Relaxed structures from a DFT study of C2H2 adsorbed on Ru(0001)

They can include metastable forms and reference structures, such as a clean host or a free molecule. Learned potentials proposed many of the starting structures, and made any amorphous part.

A slab (C2H2Ru64), relaxed in rev-vdW-DF2 with the first 32 atoms held:
68
Lattice="10.8425 0 0 -5.4212 9.3898 0 0 0 22.5" pbc="T T F"
Ru 0 1.565 6
Ru 2.711 1.565 6
Ru 5.421 1.565 6
Ru 8.132 1.565 6
Ru -1.355 3.912 6
Ru 1.355 3.912 6
Ru 4.066 3.912 6
Ru 6.777 3.912 6
Ru -2.711 6.26 6
Ru 0 6.26 6
Ru 2.711 6.26 6
Ru 5.421 6.26 6
Ru -4.066 8.607 6
Ru -1.355 8.607 6
Ru 1.355 8.607 6
Ru 4.066 8.607 6
Ru 1.355 0.783 8.138
Ru 4.066 0.783 8.138
Ru 6.777 0.783 8.138
Ru 9.487 0.783 8.138
Ru 0 3.13 8.138
Ru 2.711 3.13 8.138
Ru 5.421 3.13 8.138
Ru 8.132 3.13 8.138
Ru -1.355 5.477 8.138
Ru 1.355 5.477 8.138
Ru 4.066 5.477 8.138
Ru 6.777 5.477 8.138
Ru -2.711 7.825 8.138
Ru 0 7.825 8.138
Ru 2.711 7.825 8.138
Ru 5.421 7.825 8.138
Ru 0.006 6.26 10.246
Ru 0.006 1.564 10.257
Ru 2.714 1.56 10.271
Ru 5.428 1.559 10.264
Ru 8.142 1.56 10.271
Ru -1.348 3.911 10.273
Ru 1.362 3.91 10.273
Ru 4.073 3.912 10.265
Ru 6.785 3.912 10.265
Ru -2.716 6.264 10.255
Ru 2.729 6.265 10.258
Ru 5.43 6.252 10.273
Ru -4.062 8.61 10.272
Ru -1.339 8.595 10.28
Ru 1.354 8.595 10.278
Ru 4.077 8.613 10.271
Ru 1.359 0.796 12.326
Ru 4.079 0.768 12.329
Ru 6.768 0.769 12.33
Ru 9.492 0.796 12.329
Ru 2.738 3.117 12.33
Ru 5.424 3.124 12.322
Ru 8.109 3.113 12.332
Ru 4.058 5.477 12.329
Ru 6.792 5.475 12.329
Ru -2.736 7.845 12.327
Ru 2.751 7.848 12.325
Ru 5.422 7.818 12.328
Ru 0.005 3.183 12.392
Ru -1.435 5.453 12.405
Ru 1.439 5.459 12.402
Ru 0 7.848 12.395
C 0.008 6.184 13.816
C 0 4.755 13.893
H 0.008 6.784 14.741
H 0.001 4.263 14.875
